Relaxed structures from a DFT study of these cases:
- an O vacancy with added 2 F near the interface of amorphous Al2O3 on amorphous InGaZnO4
- an O vacancy near the interface of amorphous Al2O3 on amorphous InGaZnO4

They can include metastable forms and reference structures, such as a clean host or a free molecule. Learned potentials proposed many of the starting structures, and made any amorphous part.

A periodic cell (Al52F2Ga20In20O157Zn20), relaxed in r2SCAN:
271
Lattice="11 0 0 0 11 0 0 0 25.6374" pbc="T T T"
O 7.522 9.463 0.209
O 0.268 9.886 0.228
Ga 8.316 3.735 0.305
In 2.571 3.909 0.532
O 5.755 7.095 0.634
Zn 3.592 0.533 0.692
Zn 6.843 0.183 0.771
F 4.226 9.546 0.932
In 3.651 7.453 1.013
In 9.357 9.092 1.009
Ga 5.705 5.241 1.078
O 8.937 5.346 1.074
O 1.46 7.714 1.123
O 5.848 3.224 1.187
In 10.931 6.139 1.159
O 3.849 5.349 1.353
O 9.085 2.705 1.646
O 0.289 0.968 1.72
O 3.107 2.175 1.74
Zn 10.99 2.9 1.67
Zn 1.216 9.441 1.899
O 0.918 4.503 2.175
O 5.66 0.308 2.445
F 2.646 10.598 2.37
O 8.676 10.61 2.429
O 9.619 7.562 2.5
Ga 5.703 2.148 2.604
O 6.351 5.591 2.885
Zn 8.404 5.814 2.927
Ga 10.251 0.325 3.068
O 4.212 7.845 3.061
Zn 8.815 2.911 3.539
Ga 2.822 2.012 3.552
O 0.257 9.744 3.562
O 0.975 6.739 3.705
In 4.22 9.959 3.683
O 7.11 2.114 3.814
O 4.559 2.748 3.946
Zn 4.933 4.745 3.998
Ga 1.277 4.889 3.99
Ga 10.615 7.965 4.015
O 9.329 4.603 4.245
Zn 2.811 7.153 4.228
In 7.337 10.955 4.174
O 1.505 3.012 4.293
In 5.999 7.356 4.275
O 10.01 1.467 4.483
O 5.999 9.41 4.544
O 3.143 5.223 4.579
O 2.958 0.534 4.677
O 7.905 6.951 4.998
O 2.878 8.859 5.131
Zn 1.488 10.194 5.055
Ga 5.755 2.501 5.517
O 6.184 4.312 5.514
O 8.718 10.065 5.488
Zn 0.141 2.925 5.692
O 10.603 8.119 5.804
O 0.825 4.93 5.927
O 6.594 0.954 5.974
In 8.272 5.042 5.966
O 5 6.836 6.091
In 9.723 0.548 6.499
In 2.776 4.156 6.47
O 4.204 2.48 6.621
In 8.63 8.259 6.635
O 0.719 10.744 6.737
Zn 2.884 0.969 6.821
Zn 0.256 6.551 6.784
In 3.834 8.296 6.942
O 9.734 2.634 7.038
O 1.542 2.538 7.15
O 4.176 10.398 7.268
Zn 5.647 5.423 7.364
O 9.368 6.314 7.409
O 1.711 7.704 7.618
In 6.349 10.843 7.688
O 7.414 4.428 7.786
O 7.004 8.825 7.816
Ga 0.771 9.321 7.916
O 3.992 4.587 8.116
O 8.418 0.422 8.17
In 8.078 2.563 8.53
Ga 4.394 2.727 8.579
O 10.077 9.044 8.636
O 6.066 1.895 8.669
In 0.248 3.045 8.777
Zn 8.498 5.515 9.044
O 4.164 8.35 9.037
O 3.321 1.173 9.056
O 5.927 6.141 9.243
Ga 3.853 10.259 9.173
O 1.935 9.783 9.338
O 10.923 1.13 9.536
O 9.438 3.82 9.64
Zn 2.228 7.651 9.605
In 6.275 8.169 9.677
O 5.666 10.404 9.815
Zn 1.652 0.573 10.049
O 1.685 3.899 9.995
In 9.347 10.941 10.031
Ga 9.959 7.898 10.145
O 8.294 7.067 10.237
Ga 4.648 5.296 10.258
O 4.522 3.422 10.394
O 0.469 6.93 10.376
Zn 6.094 1.277 10.569
O 8.049 1.521 10.595
O 3.178 6.415 10.744
Ga 2.864 3.016 11.204
O 9.741 9.363 11.312
In 1.188 5.33 11.593
O 2.18 1.393 11.676
In 9.202 2.853 11.715
O 3.38 9.339 11.817
O 5.893 8.479 11.949
O 5.422 5.917 11.966
Zn 7.502 6.265 11.963
Ga 4.218 7.494 11.961
O 5.202 1.215 12.243
O 10.976 3.659 12.252
O 8.127 4.531 12.388
Zn 4.99 10.319 12.373
O 2.819 4.245 12.542
O 10.114 1.05 12.733
Ga 0.937 1.249 13.014
Ga 9.795 8.925 13.108
O 8.301 7.735 13.215
Ga 2.289 9.103 13.311
Zn 4.363 4.895 13.398
O 0.548 8.266 13.413
O 3.265 7.337 13.5
O 0.571 5.607 13.635
Ga 5.925 2.031 13.685
O 7.779 2.17 13.754
Ga 6.693 8.431 13.759
O 1.535 10.74 13.893
O 5.876 3.84 14.005
Al 0.078 3.977 14.048
Al 7.761 4.046 14.045
O 6.251 10.183 14.053
O 0.997 2.486 14.327
Al 0.654 6.973 14.646
O 9.495 9.93 14.595
In 9.316 1.065 14.768
O 9.448 3.775 14.828
O 7.483 5.565 15.029
O 3.12 9.223 15.096
O 5.746 7.594 15.21
O 4.137 5.684 15.334
Al 3.658 7.497 15.314
O 5.326 1.44 15.374
O 10.218 7.234 15.615
Al 1.952 10.432 15.633
O 1.986 6.765 15.738
Al 6.196 10.919 15.659
O 3.084 3.386 15.83
Al 5.839 5.668 15.808
Al 8.654 6.482 16.044
Al 1.421 2.504 16.073
O 0.68 4.251 16.07
Al 2.467 5.036 16.072
Al 9.838 8.973 16.063
O 7.837 0.299 16.214
O 2.263 0.983 16.31
Al 4.606 2.746 16.414
O 8.194 8.238 16.355
O 0.479 9.662 16.372
O 10.548 1.857 16.467
Al 9.836 3.56 16.654
O 5.758 4.085 16.769
O 5.543 9.741 16.786
Al 6.519 8.204 16.922
O 8.089 2.792 17.231
O 8.945 5.131 17.184
O 3.974 7.656 17.284
O 6.664 6.374 17.354
Al 7.296 4.308 17.612
O 2.741 10.155 17.711
Al 7.91 1.137 17.769
O 2.532 5.198 17.846
Al 4.203 9.303 17.841
O 4.309 1.921 17.934
Al 2.647 1.042 18.149
O 1.552 2.568 18.061
Al 0.998 9.577 18.083
Al 2.743 6.865 18.319
O 10.332 3.502 18.492
O 6.498 0.519 18.649
Al 10.897 1.779 18.64
Al 1.17 4.292 18.636
O 1.385 7.938 18.56
O 10.197 9.088 18.564
O 6.752 8.484 18.706
O 0.877 0.197 18.839
O 9.332 0.806 18.758
O 0.135 5.735 18.897
Al 7.217 6.77 19.136
Al 9.472 5.03 19.209
O 7.485 4.722 19.324
O 8.955 6.818 19.324
Al 10.705 7.428 19.27
Al 5.131 1.499 19.476
O 4.563 9.339 19.625
Al 9.493 10.297 19.662
Al 6.397 9.953 19.788
O 3.345 0.883 19.9
O 3.478 6.721 19.927
O 1.897 4.226 20.342
O 5.963 6.368 20.339
O 0.459 1.911 20.457
O 6.008 2.785 20.458
O 8.006 10.169 20.517
Al 0.988 0.198 20.728
Al 4.861 7.752 20.711
Al 6.173 4.606 20.782
O 5.576 0.337 20.886
O 9.79 4.689 20.941
O 2.076 9.755 20.857
Al 2.97 5.461 21.045
O 0.112 7.471 21.001
Al 3.772 10.463 20.955
O 10.455 10.372 21.096
O 6.223 8.758 21.433
Al 1.321 2.989 21.483
O 4.39 4.554 21.637
Al 6.608 1.645 21.828
Al 0.074 5.77 21.802
Al 1.674 8.163 21.757
O 3.63 8.23 21.977
O 1.843 6.273 22.138
Al 7.596 9.601 22.14
O 8.28 2.325 22.266
O 7.213 4.839 22.292
Al 8.895 4.171 22.389
O 2.705 2.442 22.523
O 1.016 0.461 22.557
O 0.464 3.971 22.643
O 3.88 10.92 22.781
Al 4.151 3.365 22.935
Al 10.618 10.238 22.878
O 6.999 0.093 23.013
O 9.067 9.068 23.006
O 5.626 2.401 23.134
O 9.809 5.925 23.088
Al 2.485 0.84 23.339
O 0.774 8.849 23.264
O 5.039 6.398 23.602
Al 4.159 7.869 23.594
Al 6.599 5.727 23.704
Al 9.294 7.442 23.757
Al 5.368 10.797 23.756
Al 8.709 1.704 23.89
O 10.015 0.525 24.206
O 9.347 3.525 24.216
O 7.6 7.133 24.191
O 5.402 9.068 24.159
Al 0.131 3.932 24.338
O 4.062 3.448 24.711
O 2.827 7.96 24.714
O 2.168 0.495 25.011
Al 5.751 2.645 25.017
Al 1.07 8.368 24.979
O 6.698 4.552 25.074
O 5.236 0.805 25.239
O 7.524 1.95 25.206
O 1.007 5.159 25.226
O 10.289 7.645 25.23
Al 6.543 8.181 25.179
O 0.645 2.581 25.361
Al 0.447 0.738 25.524

A periodic cell (Al52F2Ga20In20O157Zn20, charge +2), relaxed in r2SCAN:
271
Lattice="11 0 0 0 11 0 0 0 25.6374" pbc="T T T"
Ga 8.279 3.72 0.286
O 7.556 9.472 0.258
O 0.3 9.947 0.274
In 2.542 3.954 0.433
Zn 6.841 0.226 0.618
Zn 3.668 0.702 0.622
O 5.686 7.125 0.651
Ga 5.689 5.235 1.081
O 8.968 5.293 1.075
In 3.537 7.37 1.064
In 9.394 9.119 1.123
O 5.877 3.212 1.163
In 10.952 6.176 1.186
O 1.41 7.787 1.185
O 3.833 5.31 1.35
F 3.359 9.752 1.354
O 3.039 2.268 1.579
O 9.057 2.703 1.649
Zn 10.963 2.913 1.665
O 0.366 0.99 1.76
Zn 1.449 9.745 1.911
O 5.405 0.335 2.022
O 0.894 4.493 2.2
Ga 5.676 2.069 2.544
O 9.649 7.492 2.544
O 8.786 10.605 2.547
O 6.373 5.518 2.883
Zn 8.454 5.745 2.942
O 4.241 7.787 3.033
Ga 10.368 0.306 3.145
Ga 2.795 1.97 3.355
O 0.343 9.688 3.532
In 4.412 9.927 3.472
O 2.651 0.15 3.573
Zn 8.744 2.754 3.554
O 1.096 6.719 3.737
O 7.045 1.893 3.785
O 4.512 2.686 3.863
Zn 4.964 4.633 4.01
Ga 1.358 4.86 3.977
Ga 10.732 7.932 3.993
O 6.33 9.277 3.976
O 9.274 4.449 4.223
In 6.08 7.278 4.212
Zn 2.901 7.17 4.312
O 1.65 2.949 4.36
In 7.502 10.896 4.383
O 10.033 1.429 4.56
O 3.198 5.208 4.591
F 5.104 0.377 4.909
O 7.952 6.847 5.038
Zn 1.657 10.178 4.978
O 3.099 8.909 5.154
Ga 5.715 2.218 5.495
O 6.145 4.112 5.535
Zn 0.107 2.851 5.641
O 8.836 10.024 5.699
O 10.691 8.048 5.796
O 0.813 4.821 5.867
In 8.276 4.941 5.944
O 5.104 6.807 6.071
O 7.075 1.186 6.288
In 2.784 3.966 6.34
O 4.137 2.248 6.603
Zn 0.317 6.451 6.732
In 8.713 8.157 6.689
O 0.926 10.707 6.701
In 9.803 0.48 6.776
In 3.973 8.277 6.966
O 9.753 2.589 7.102
Zn 2.724 0.859 7.168
O 1.496 2.482 7.181
Zn 5.641 5.322 7.292
O 9.424 6.182 7.388
O 4.25 10.363 7.403
O 1.834 7.592 7.556
O 7.396 4.409 7.774
O 6.976 8.777 7.769
Ga 0.848 9.182 7.789
In 6.428 10.837 7.774
O 3.987 4.481 8.002
O 10.147 8.861 8.433
O 8.475 0.331 8.459
In 8.023 2.494 8.463
Ga 4.366 2.675 8.537
O 6.017 1.858 8.716
In 0.214 3.047 8.779
Zn 8.489 5.495 9.014
O 3.3 1.125 9.133
O 4.199 8.268 9.103
O 5.906 6.076 9.198
O 1.942 9.697 9.292
Ga 3.88 10.173 9.289
O 10.935 1.068 9.424
O 9.387 3.816 9.625
Zn 2.229 7.578 9.55
In 6.323 8.13 9.652
O 5.679 10.363 9.93
Zn 1.61 0.463 10.046
O 1.631 3.918 10.009
Ga 9.971 7.937 10.042
Ga 4.634 5.257 10.238
O 8.296 7.075 10.186
O 0.463 6.937 10.345
In 9.367 0.195 10.441
O 4.47 3.399 10.364
Zn 6.006 1.348 10.6
O 7.924 1.702 10.674
O 3.154 6.372 10.738
Ga 2.816 2.999 11.164
O 9.753 9.346 11.266
O 2.114 1.388 11.633
In 1.169 5.365 11.584
In 9.122 3.035 11.686
O 3.408 9.349 11.763
O 5.394 5.871 11.936
Ga 4.215 7.488 11.928
Zn 7.487 6.373 11.957
O 5.92 8.401 11.973
O 5.151 1.216 12.275
O 10.926 3.708 12.271
Zn 5.062 10.296 12.31
O 8.104 4.662 12.438
O 10.069 1.024 12.508
O 2.806 4.228 12.531
Ga 0.879 1.23 12.959
Ga 9.813 8.916 13.069
O 8.308 7.765 13.224
Ga 2.303 9.127 13.266
Zn 4.352 4.888 13.389
O 0.561 8.279 13.375
O 3.266 7.36 13.469
O 0.587 5.63 13.619
Ga 5.936 2.032 13.676
O 7.798 2.221 13.739
Ga 6.701 8.449 13.796
O 1.502 10.746 13.848
O 5.868 3.847 13.979
O 6.268 10.209 14.042
Al 0.05 4.024 14.084
Al 7.732 4.104 14.072
O 0.865 2.446 14.295
O 9.508 9.978 14.532
Al 0.655 7.006 14.624
In 9.295 1.092 14.746
O 9.411 3.85 14.838
O 7.44 5.613 15.046
O 3.105 9.252 15.057
O 5.724 7.63 15.225
O 4.123 5.707 15.301
Al 3.645 7.53 15.295
O 5.336 1.474 15.368
O 10.205 7.272 15.574
Al 1.927 10.453 15.595
O 1.979 6.795 15.719
Al 6.187 10.945 15.655
O 3.058 3.403 15.774
Al 5.808 5.736 15.839
Al 1.386 2.52 16.041
O 0.669 4.272 15.995
Al 2.451 5.059 16.043
Al 8.65 6.517 16.025
Al 9.822 9.015 16.013
O 7.836 0.328 16.199
O 2.229 1.004 16.274
O 8.182 8.277 16.323
O 0.456 9.694 16.347
O 10.501 1.894 16.439
Al 4.588 2.784 16.386
Al 9.785 3.589 16.657
O 5.731 4.133 16.761
O 5.529 9.772 16.784
Al 6.518 8.248 16.934
O 8.061 2.841 17.225
O 8.932 5.181 17.186
O 3.956 7.684 17.265
O 6.644 6.419 17.374
Al 7.269 4.361 17.613
O 2.724 10.182 17.686
Al 7.899 1.176 17.755
O 2.501 5.223 17.82
Al 4.184 9.329 17.834
O 4.282 1.957 17.898
O 1.524 2.596 18.026
Al 2.627 1.069 18.116
Al 0.98 9.609 18.061
Al 2.727 6.892 18.3
O 10.319 3.541 18.48
O 1.364 7.963 18.533
O 6.483 0.56 18.624
Al 10.884 1.812 18.648
Al 1.165 4.31 18.641
O 10.19 9.122 18.561
O 6.759 8.533 18.708
O 0.864 0.228 18.825
O 9.319 0.846 18.751
O 0.129 5.762 18.927
Al 7.208 6.819 19.147
Al 9.45 5.064 19.219
O 7.478 4.775 19.325
O 8.955 6.86 19.337
Al 10.699 7.471 19.257
Al 5.114 1.55 19.44
O 4.554 9.369 19.622
Al 9.484 10.332 19.651
Al 6.384 10.004 19.777
O 3.329 0.924 19.863
O 3.459 6.764 19.913
O 1.891 4.247 20.332
O 5.953 6.423 20.346
O 0.447 1.941 20.448
O 5.993 2.837 20.413
O 7.996 10.192 20.499
Al 0.979 0.22 20.717
Al 4.841 7.793 20.735
Al 6.154 4.653 20.773
O 2.076 9.776 20.843
O 5.566 0.39 20.858
Al 3.758 10.518 20.912
O 9.768 4.725 20.953
Al 2.957 5.496 21.02
O 0.121 7.496 21
O 10.45 10.384 21.088
Al 1.316 3.01 21.483
O 6.19 8.815 21.468
O 4.378 4.607 21.61
Al 6.602 1.691 21.781
Al 0.049 5.78 21.832
Al 1.687 8.212 21.789
O 3.61 8.219 22.019
O 1.815 6.303 22.114
Al 7.611 9.623 22.124
O 8.278 2.342 22.22
O 7.197 4.878 22.283
Al 8.852 4.171 22.377
O 1.015 0.488 22.536
O 2.714 2.462 22.492
O 0.469 4.006 22.642
O 3.865 10.924 22.726
Al 4.154 3.402 22.891
Al 10.618 10.26 22.88
O 7.008 0.118 22.983
O 9.07 9.082 22.994
O 5.651 2.483 23.075
O 9.812 5.967 23.119
Al 2.489 0.862 23.313
O 0.781 8.879 23.294
O 5.03 6.424 23.614
Al 4.147 7.893 23.646
Al 6.594 5.761 23.705
Al 5.363 10.793 23.67
Al 8.702 1.702 23.843
Al 9.285 7.482 23.8
O 10.013 0.538 24.186
O 9.307 3.543 24.178
O 7.587 7.161 24.221
Al 0.077 3.973 24.33
O 5.358 9.113 24.266
O 4.07 3.504 24.66
O 2.821 7.994 24.777
O 2.176 0.558 24.99
Al 5.746 2.687 24.96
Al 1.05 8.432 25.048
O 5.215 0.858 25.077
O 6.692 4.577 25.067
O 7.524 1.954 25.171
O 0.98 5.191 25.219
Al 6.551 8.203 25.231
O 10.269 7.702 25.274
O 0.569 2.612 25.355
Al 0.453 0.772 25.516

A periodic cell (Al52F2Ga20In20O157Zn20), relaxed in r2SCAN:
271
Lattice="11 0 0 0 11 0 0 0 25.6374" pbc="T T T"
O 0.213 9.899 0.137
O 7.522 9.469 0.205
Ga 8.322 3.725 0.306
In 2.564 3.979 0.487
Zn 3.576 0.715 0.59
O 5.667 7.152 0.621
Zn 6.94 0.243 0.734
In 9.334 9.045 1.042
Ga 5.696 5.292 1.092
O 8.947 5.318 1.077
In 3.535 7.478 1.112
O 1.339 7.702 1.056
O 5.829 3.224 1.176
In 10.923 6.127 1.163
F 3.92 9.821 1.179
O 3.832 5.372 1.35
O 3.018 2.224 1.647
O 9.13 2.662 1.624
O 0.379 0.878 1.714
Zn 0.042 2.853 1.652
Zn 1.134 9.702 1.797
O 0.928 4.474 2.183
O 5.79 0.318 2.385
O 8.699 10.634 2.4
O 9.619 7.533 2.54
Ga 5.821 2.149 2.601
O 6.417 5.53 2.865
Zn 8.436 5.803 2.946
F 2.461 9.042 2.88
Ga 10.254 0.341 3.087
O 4.423 7.679 3.092
Ga 2.868 2.039 3.461
Zn 8.861 2.925 3.519
In 4.35 9.879 3.453
O 0.187 9.777 3.585
O 1.045 6.741 3.71
O 7.184 2.102 3.829
O 4.602 2.719 3.897
Zn 4.99 4.738 4
Ga 1.351 4.906 3.977
Ga 10.693 7.975 4.01
O 2.957 0.341 4.076
In 7.389 10.951 4.19
O 9.357 4.591 4.266
Zn 2.889 7.197 4.267
O 1.641 3.02 4.361
In 6.077 7.335 4.355
O 10.072 1.507 4.486
O 6.065 9.405 4.49
O 3.206 5.233 4.577
Zn 1.642 10.136 4.949
O 7.969 6.926 5.046
O 3.019 8.824 5.268
Ga 5.705 2.445 5.531
O 6.182 4.242 5.54
O 8.776 10.082 5.525
Zn 0.127 2.969 5.664
O 10.666 8.111 5.817
O 0.846 4.91 5.898
O 6.586 0.923 5.967
In 8.293 5.011 5.988
O 5.115 6.823 6.177
In 2.789 4.061 6.389
In 9.817 0.55 6.517
O 4.122 2.328 6.587
In 8.694 8.259 6.664
O 0.878 10.737 6.689
Zn 0.297 6.519 6.779
O 9.726 2.637 7.032
In 3.924 8.272 7.015
Zn 2.724 0.91 7.118
O 1.491 2.53 7.178
Zn 5.664 5.381 7.402
O 9.414 6.294 7.43
O 4.181 10.403 7.365
O 1.745 7.643 7.654
In 6.349 10.835 7.695
O 7.433 4.431 7.808
O 7.039 8.825 7.839
Ga 0.829 9.274 7.856
O 3.996 4.51 8.037
O 8.437 0.418 8.156
In 8.083 2.553 8.515
O 6.063 1.891 8.65
Ga 4.391 2.713 8.559
O 10.124 9.038 8.599
In 0.244 3.053 8.801
O 3.308 1.181 9.128
Zn 8.532 5.51 9.057
O 4.202 8.324 9.113
O 5.934 6.107 9.29
O 1.948 9.761 9.33
Ga 3.874 10.225 9.259
O 10.934 1.103 9.496
Zn 2.234 7.603 9.609
O 9.438 3.806 9.655
In 6.315 8.146 9.691
O 5.69 10.408 9.865
O 1.689 3.895 10.011
In 9.341 10.945 10.019
Zn 1.623 0.508 10.102
Ga 9.989 7.907 10.124
O 8.319 7.074 10.239
Ga 4.689 5.28 10.344
O 4.535 3.414 10.388
O 0.477 6.922 10.401
Zn 6.091 1.302 10.565
O 8.046 1.526 10.589
O 3.192 6.393 10.772
Ga 2.876 2.993 11.19
O 9.756 9.37 11.295
In 1.205 5.318 11.606
O 2.16 1.388 11.686
In 9.186 2.856 11.724
O 3.39 9.359 11.807
O 5.431 5.922 12.023
Zn 7.527 6.282 11.978
Ga 4.222 7.503 11.966
O 5.902 8.472 11.962
O 5.196 1.229 12.242
O 10.956 3.673 12.263
Zn 5.024 10.325 12.348
O 8.112 4.535 12.392
O 2.833 4.214 12.54
O 10.105 1.053 12.734
Ga 0.925 1.263 13.026
Ga 9.8 8.942 13.1
O 8.308 7.75 13.216
Ga 2.294 9.122 13.304
Zn 4.348 4.886 13.425
O 0.549 8.279 13.408
O 3.254 7.361 13.499
O 0.597 5.61 13.649
Ga 5.922 2.034 13.686
O 7.778 2.179 13.755
Ga 6.696 8.438 13.767
O 1.53 10.751 13.891
O 5.869 3.838 14.022
Al 0.061 3.992 14.053
Al 7.747 4.057 14.051
O 6.257 10.194 14.05
O 0.977 2.502 14.336
Al 0.654 6.991 14.644
O 9.491 9.934 14.596
In 9.307 1.065 14.77
O 9.435 3.801 14.834
O 7.469 5.582 15.027
O 3.125 9.243 15.094
O 5.737 7.608 15.213
O 4.126 5.701 15.332
Al 3.651 7.516 15.314
O 5.315 1.447 15.373
O 10.214 7.242 15.613
Al 1.951 10.446 15.627
O 1.981 6.787 15.744
Al 6.185 10.927 15.657
O 3.071 3.404 15.824
Al 5.828 5.688 15.812
Al 8.649 6.492 16.036
Al 1.408 2.52 16.078
O 0.667 4.265 16.089
Al 2.455 5.055 16.074
Al 9.833 8.98 16.072
O 7.826 0.308 16.212
O 2.25 0.999 16.305
O 8.185 8.244 16.348
Al 4.595 2.761 16.404
O 0.48 9.671 16.358
O 10.53 1.868 16.469
Al 9.818 3.572 16.657
O 5.741 4.102 16.768
O 5.533 9.752 16.785
Al 6.512 8.217 16.922
O 8.069 2.807 17.23
O 8.925 5.144 17.185
O 3.965 7.668 17.286
O 6.644 6.389 17.358
Al 7.277 4.322 17.613
O 2.735 10.169 17.704
Al 7.893 1.151 17.764
O 2.527 5.213 17.848
Al 4.195 9.314 17.841
O 4.292 1.938 17.922
Al 2.635 1.055 18.14
O 1.537 2.579 18.058
Al 0.992 9.589 18.068
Al 2.733 6.88 18.32
O 10.313 3.511 18.491
O 10.177 9.095 18.524
O 6.48 0.533 18.639
Al 10.88 1.788 18.631
Al 1.149 4.309 18.616
O 1.372 7.953 18.552
O 9.315 0.813 18.75
O 6.743 8.502 18.704
O 0.862 0.205 18.825
O 0.111 5.751 18.861
Al 7.199 6.787 19.136
Al 9.454 5.048 19.198
O 7.463 4.743 19.323
O 8.937 6.836 19.321
Al 10.69 7.439 19.251
Al 5.114 1.517 19.462
O 4.551 9.35 19.628
Al 9.473 10.296 19.638
Al 6.379 9.97 19.781
O 3.334 0.897 19.888
O 3.448 6.748 19.94
O 1.863 4.249 20.33
O 5.94 6.391 20.337
O 0.439 1.911 20.448
O 5.983 2.807 20.438
O 7.99 10.177 20.503
Al 0.967 0.197 20.711
Al 4.838 7.767 20.736
Al 6.147 4.627 20.773
O 2.067 9.761 20.841
O 5.566 0.358 20.875
O 9.773 4.705 20.927
Al 3.757 10.478 20.941
Al 2.942 5.474 21.044
O 0.109 7.472 20.978
O 10.441 10.355 21.068
O 6.196 8.782 21.449
Al 1.293 3.004 21.463
O 4.365 4.565 21.62
Al 1.665 8.166 21.747
Al 6.589 1.672 21.803
Al 0.052 5.783 21.797
O 3.606 8.244 22.002
O 1.821 6.277 22.149
Al 7.582 9.62 22.128
O 8.255 2.349 22.23
O 7.181 4.858 22.285
Al 8.866 4.2 22.374
O 0.993 0.447 22.537
O 2.681 2.45 22.497
O 0.437 3.977 22.63
O 3.872 10.94 22.76
Al 4.131 3.371 22.911
Al 10.595 10.219 22.854
O 6.995 0.117 23.005
O 9.045 9.068 22.981
O 5.617 2.427 23.116
O 9.772 5.937 23.068
O 0.755 8.83 23.249
Al 2.463 0.844 23.299
O 5.006 6.418 23.579
Al 4.133 7.894 23.629
Al 6.559 5.739 23.701
Al 9.246 7.448 23.748
Al 5.359 10.825 23.74
Al 8.678 1.713 23.846
O 9.979 0.533 24.15
O 9.308 3.538 24.188
O 7.554 7.148 24.186
O 5.358 9.112 24.208
Al 0.09 3.92 24.32
O 4.043 3.465 24.685
O 2.829 8.032 24.772
O 2.134 0.513 24.968
Al 5.742 2.682 25.007
Al 1.027 8.348 24.972
O 6.677 4.573 25.078
O 5.235 0.84 25.207
O 7.522 1.963 25.196
O 0.977 5.138 25.206
O 10.217 7.645 25.219
Al 6.519 8.203 25.185
O 0.566 2.559 25.338
Al 0.402 0.739 25.45
